Relaxed point defects in WIn6O12 (R-3)

Each is one defect in a periodic cell, named by the atoms that it adds and removes. Nearby atoms may have rearranged, and its site needn't be the most stable one. Unless it was free, the lattice is the bulk crystal's, which may come from another functional.

Cd in place of one In atom (CdIn23O48W4, charge -1), loosely relaxed in r2SCAN:
76
Lattice="-4.7587 8.2423 0 4.7587 8.2423 0 0 5.4948 -11.9349" pbc="T T T"
Cd -0.883 8.959 -11.743
In 2.222 11.249 -11.736
In -1.354 12.776 -11.731
O 1.198 9.351 -11.354
O 0.862 12.792 -11.389
O -2.07 10.903 -11.344
O -3.153 13.882 -10.875
O -0.616 20.385 -10.931
O -0.945 6.637 -10.79
O 0.953 15.162 -9.99
O -1.6 16.278 -9.986
O 0.669 17.911 -9.997
O 1.988 11.161 -9.481
O -1.12 12.648 -9.482
O -0.853 9.192 -9.404
In 1.326 9.213 -9.159
In -2.204 10.728 -9.164
In 0.878 13.057 -9.15
W 0.001 16.485 -8.938
In 3.901 11.688 -8.78
In -2.531 14.036 -8.764
In -1.365 7.287 -8.736
O 0.857 7.3 -8.392
O -3.621 12.1 -8.41
O 2.78 13.575 -8.391
O -0.662 15.006 -7.874
O 1.582 16.618 -7.851
O -0.933 17.799 -7.889
O 0.942 9.679 -7.015
O -1.604 10.855 -7.02
O 0.685 12.445 -7.028
O -1.137 7.145 -6.509
O 3.9 11.93 -6.523
O -2.768 13.899 -6.525
In 0.869 7.55 -6.165
In -3.415 11.96 -6.18
In 2.545 13.467 -6.173
W 0.003 10.993 -5.967
In -2.549 8.521 -5.756
In 3.399 10.027 -5.765
In -0.872 14.43 -5.767
O 2.777 8.083 -5.428
O -3.911 10.054 -5.416
O 1.129 14.843 -5.422
O -0.679 9.538 -4.906
O 1.603 11.143 -4.896
O -0.912 12.311 -4.907
O 0.971 4.208 -4.075
O -1.586 5.415 -4.087
O 0.68 6.982 -4.062
O -2.781 8.411 -3.538
O 3.61 9.868 -3.531
O -0.865 14.678 -3.542
In 2.524 7.944 -3.178
In -3.915 10.322 -3.182
In 1.342 14.71 -3.184
W -0.007 5.492 -2.995
In -0.881 8.924 -2.786
In 2.186 11.239 -2.756
In -1.353 12.765 -2.791
O -2.005 10.821 -2.451
O 0.851 12.8 -2.467
O 1.116 9.33 -2.443
O -0.667 4.012 -2.051
O 1.605 5.664 -1.934
O -0.925 6.8 -1.923
O 3.147 8.114 -1.061
O -4.071 9.67 -1.066
O 0.915 15.169 -1.091
O -0.866 9.182 -0.553
O 1.898 11.161 -0.574
O -1.138 12.596 -0.579
In 1.344 9.22 -0.189
In -2.221 10.706 -0.193
In 0.837 13.09 -0.191
W -0.007 0.011 0

Cd in place of one In atom (CdIn23O48W4, charge +1), loosely relaxed in r2SCAN:
76
Lattice="-4.7587 8.2423 0 4.7587 8.2423 0 0 5.4948 -11.9349" pbc="T T T"
In 2.306 11.481 -11.888
W -4.692 13.767 -11.865
In -1.372 12.757 -11.728
Cd -1.036 8.827 -11.527
O 0.818 12.831 -11.423
O -2.069 10.865 -11.328
O -0.564 20.4 -10.902
O -3.156 13.891 -10.791
O -0.937 6.652 -10.73
O 0.742 15.162 -10.082
O -1.722 16.45 -10.099
O 0.684 17.915 -9.975
O 1.955 11.092 -9.688
O -1.133 12.625 -9.483
O -0.718 9.189 -9.346
In -2.182 10.7 -9.156
In 0.872 12.984 -9.211
W -0.026 16.457 -8.986
In 1.465 9.227 -8.93
In 3.886 11.64 -8.812
In -1.283 7.236 -8.666
In -2.54 13.957 -8.685
O -3.626 12.062 -8.381
O 2.731 13.529 -8.412
O 0.895 7.269 -8.344
O -0.754 15.086 -7.867
O 1.548 16.554 -7.912
O -1.062 17.807 -7.946
O 0.605 12.392 -7.098
O -1.628 10.78 -7.024
O 0.986 9.643 -6.909
O -1.14 7.075 -6.473
O 3.888 11.905 -6.538
O -2.752 13.863 -6.458
In 0.886 7.541 -6.172
In -3.465 11.927 -6.175
In 2.498 13.348 -6.149
W -0.069 11.005 -5.959
In -2.564 8.479 -5.77
In 3.35 10.012 -5.776
In -0.848 14.46 -5.748
O -3.938 10.005 -5.422
O 1.193 14.756 -5.391
O 2.761 8.07 -5.328
O 1.602 11.228 -4.953
O -0.699 9.543 -4.902
O -0.918 12.313 -4.898
O 0.913 4.196 -4.053
O 0.516 6.97 -4.132
O -1.609 5.056 -3.762
O -0.759 14.724 -3.556
O -2.776 8.39 -3.537
O 3.607 9.977 -3.471
In -3.891 10.312 -3.183
In 2.659 7.985 -3.091
In 1.393 14.685 -3.121
W 0.096 5.595 -3.03
In 2.065 11.263 -2.855
In -0.903 8.948 -2.791
In -1.347 12.819 -2.801
O 1.112 9.288 -2.5
O -1.985 10.86 -2.483
O 0.782 12.809 -2.401
O 1.784 5.965 -2.108
O -0.92 6.747 -1.907
O 0.108 4.07 -1.611
O 3.147 8.11 -0.967
O -4.027 9.656 -1.028
O 0.964 15.193 -1.035
O 1.897 11.165 -0.665
O -0.917 9.168 -0.593
O -1.192 12.655 -0.555
O 0.898 4.133 -0.342
In 1.291 9.232 -0.262
In -2.208 10.771 -0.262
In 0.813 13.095 -0.16

Cd in place of one In atom (CdIn23O48W4, charge +3, atomic moments summing to 1.8 μB), loosely relaxed in r2SCAN:
76
Lattice="-4.7587 8.2423 0 4.7587 8.2423 0 0 5.4948 -11.9349" pbc="T T T"
In 2.347 11.559 -11.885
W -4.624 13.738 -11.904
In -1.321 12.726 -11.703
Cd -1.145 8.789 -11.442
O 0.839 12.849 -11.398
O -2.06 10.807 -11.338
O -0.562 20.478 -10.867
O -1.008 6.708 -10.783
O -3.156 13.903 -10.79
O 0.783 15.204 -10.111
O -1.714 16.413 -10.101
O 0.64 17.955 -9.999
O 1.972 11.091 -9.707
O -1.15 12.607 -9.511
O -0.709 9.197 -9.376
In 0.869 12.952 -9.2
In -2.227 10.691 -9.126
W 0.004 16.442 -8.984
In 1.523 9.23 -8.934
In 3.887 11.623 -8.797
In -1.264 7.218 -8.662
In -2.536 13.952 -8.673
O 0.906 7.274 -8.367
O -3.634 12.073 -8.363
O 2.74 13.52 -8.44
O -1.081 17.792 -7.951
O -0.721 15.065 -7.886
O 1.564 16.615 -7.931
O 0.6 12.414 -7.103
O -1.629 10.776 -7.044
O 0.961 9.65 -6.935
O -1.153 7.092 -6.509
O 3.902 11.916 -6.508
O -2.758 13.876 -6.442
In 0.888 7.561 -6.212
In 2.479 13.346 -6.204
In -3.459 11.946 -6.149
W -0.085 11.006 -5.975
In -2.553 8.477 -5.762
In 3.358 10.009 -5.78
In -0.845 14.463 -5.751
O -3.91 10.02 -5.401
O 1.204 14.749 -5.394
O 2.746 8.073 -5.315
O 1.598 11.224 -4.986
O -0.71 9.57 -4.901
O -0.946 12.315 -4.914
O 0.347 7.029 -4.195
O 0.942 4.202 -3.923
O -1.613 4.984 -3.667
O -0.756 14.714 -3.558
O -2.745 8.348 -3.512
O 3.633 9.987 -3.462
In -3.863 10.264 -3.193
In 1.379 14.642 -3.155
W 0.074 5.686 -3.066
In 2.713 8.016 -3.094
In 2.07 11.285 -2.913
In -0.877 8.981 -2.811
In -1.408 12.809 -2.829
O 1.142 9.281 -2.508
O -1.993 10.845 -2.428
O 0.722 12.784 -2.383
O 1.742 5.998 -2.134
O -0.887 6.682 -1.83
O 0.117 4.027 -1.498
O 3.178 8.072 -0.967
O -4.029 9.694 -0.993
O 0.984 15.172 -1.035
O 1.914 11.175 -0.71
O -0.886 9.122 -0.612
O -1.259 12.674 -0.546
O 0.846 4.17 -0.356
In 1.318 9.219 -0.285
In -2.145 10.72 -0.223
In 0.78 13.06 -0.169

Cd in place of one In atom (CdIn23O48W4, atomic moments summing to 0.9 μB), relaxed in r2SCAN:
76
Lattice="-4.7587 8.2423 0 4.7587 8.2423 0 0 5.4948 -11.9349" pbc="T T T"
W 0.003 5.51 -11.93
Cd -0.859 8.994 -11.789
In 2.253 11.302 -11.745
In -1.342 12.788 -11.712
O 1.171 9.373 -11.382
O -2.071 10.911 -11.353
O 0.86 12.797 -11.38
O -3.163 13.901 -10.864
O -0.588 20.389 -10.915
O 3.765 14.888 -10.823
O 0.919 15.159 -10.001
O -1.618 16.32 -10.002
O 0.672 17.909 -10.008
O -0.845 9.174 -9.499
O 1.993 11.157 -9.503
O -1.127 12.644 -9.477
In 1.358 9.211 -9.15
In -2.211 10.719 -9.171
In 0.872 13.048 -9.145
W 0.003 16.485 -8.942
In 3.9 11.687 -8.768
In -1.358 7.27 -8.749
In -2.544 14.021 -8.748
O 0.845 7.301 -8.405
O -3.619 12.092 -8.401
O 2.771 13.569 -8.387
O -0.677 15.023 -7.878
O 1.6 16.625 -7.876
O -0.934 17.8 -7.892
O 0.935 9.682 -7.035
O -1.6 10.821 -7.041
O 0.666 12.452 -7.023
O -1.138 7.133 -6.504
O 3.903 11.93 -6.516
O -2.781 13.902 -6.517
In 0.864 7.56 -6.182
In -3.409 11.954 -6.176
In 2.542 13.453 -6.157
W -0.004 10.989 -5.974
In -2.544 8.518 -5.756
In 3.406 10.022 -5.773
In -0.876 14.426 -5.771
O 2.76 8.082 -5.42
O -3.902 10.051 -5.408
O 1.129 14.839 -5.414
O -0.659 9.523 -4.904
O 1.6 11.147 -4.911
O -0.948 12.294 -4.918
O 0.948 4.212 -4.063
O 0.666 6.976 -4.051
O -1.61 5.35 -4.026
O -2.765 8.403 -3.527
O 3.611 9.872 -3.54
O -0.879 14.67 -3.545
In 2.554 7.977 -3.175
In -3.916 10.323 -3.175
In 1.323 14.709 -3.183
W 0.02 5.534 -2.998
In -0.876 8.95 -2.777
In 2.204 11.274 -2.787
In -1.357 12.757 -2.795
O 1.131 9.35 -2.427
O -2.01 10.824 -2.439
O 0.833 12.794 -2.438
O -0.631 3.945 -2.019
O 1.596 5.638 -1.919
O -0.911 6.771 -1.896
O 3.139 8.065 -1.053
O -4.074 9.676 -1.057
O 0.91 15.183 -1.096
O -0.852 9.182 -0.554
O 1.951 11.18 -0.562
O -1.155 12.599 -0.562
In 1.373 9.217 -0.179
In -2.212 10.701 -0.193
In 0.822 13.115 -0.176

Cd in place of one In atom (CdIn23O48W4, charge +2, atomic moments summing to 0.9 μB), loosely relaxed in r2SCAN:
76
Lattice="-4.7587 8.2423 0 4.7587 8.2423 0 0 5.4948 -11.9349" pbc="T T T"
In 2.372 11.572 -11.898
W -4.639 13.772 -11.864
In -1.339 12.733 -11.705
Cd -1.094 8.783 -11.514
O 0.84 12.844 -11.412
O -2.083 10.847 -11.336
O -0.504 20.39 -10.907
O -3.12 13.883 -10.793
O -0.944 6.636 -10.749
O 0.778 15.176 -10.084
O -1.723 16.414 -10.098
O 0.654 17.919 -9.992
O 1.978 11.096 -9.715
O -1.121 12.614 -9.488
O -0.715 9.18 -9.389
In -2.188 10.695 -9.164
In 0.887 12.966 -9.207
In 1.495 9.235 -8.955
W 0.007 16.45 -8.975
In 3.901 11.628 -8.819
In -1.263 7.227 -8.68
In -2.524 13.949 -8.674
O 0.914 7.268 -8.368
O -3.618 12.056 -8.37
O 2.755 13.518 -8.432
O -1.075 17.802 -7.952
O -0.737 15.069 -7.871
O 1.552 16.592 -7.906
O 0.624 12.409 -7.096
O -1.618 10.781 -7.048
O 0.974 9.658 -6.942
O -1.145 7.094 -6.516
O 3.909 11.917 -6.51
O -2.762 13.87 -6.439
In 0.896 7.568 -6.224
In -3.449 11.934 -6.159
In 2.498 13.357 -6.201
W -0.075 11.01 -5.981
In -2.547 8.477 -5.763
In 3.353 10.018 -5.776
In -0.844 14.469 -5.753
O -3.913 10.016 -5.4
O 1.209 14.747 -5.391
O 2.749 8.082 -5.32
O 1.596 11.207 -4.964
O -0.705 9.561 -4.913
O -0.943 12.316 -4.92
O 0.362 7.018 -4.217
O 0.952 4.195 -3.929
O -1.602 4.992 -3.681
O -0.76 14.718 -3.573
O -2.74 8.354 -3.526
O 3.634 9.995 -3.447
In -3.859 10.264 -3.181
W 0.078 5.685 -3.08
In 2.721 8.014 -3.089
In 1.373 14.657 -3.138
In 2.046 11.274 -2.88
In -0.875 8.976 -2.817
In -1.395 12.81 -2.833
O 1.141 9.261 -2.521
O -1.977 10.842 -2.446
O 0.725 12.802 -2.397
O 1.751 6.001 -2.147
O -0.873 6.693 -1.849
O 0.144 4.028 -1.516
O 0.975 15.208 -1.059
O 3.173 8.081 -0.961
O -4.009 9.704 -0.988
O 1.872 11.175 -0.691
O -0.885 9.123 -0.619
O -1.26 12.662 -0.562
O 0.879 4.181 -0.37
In 1.31 9.225 -0.278
In -2.142 10.72 -0.227
In 0.781 13.099 -0.164
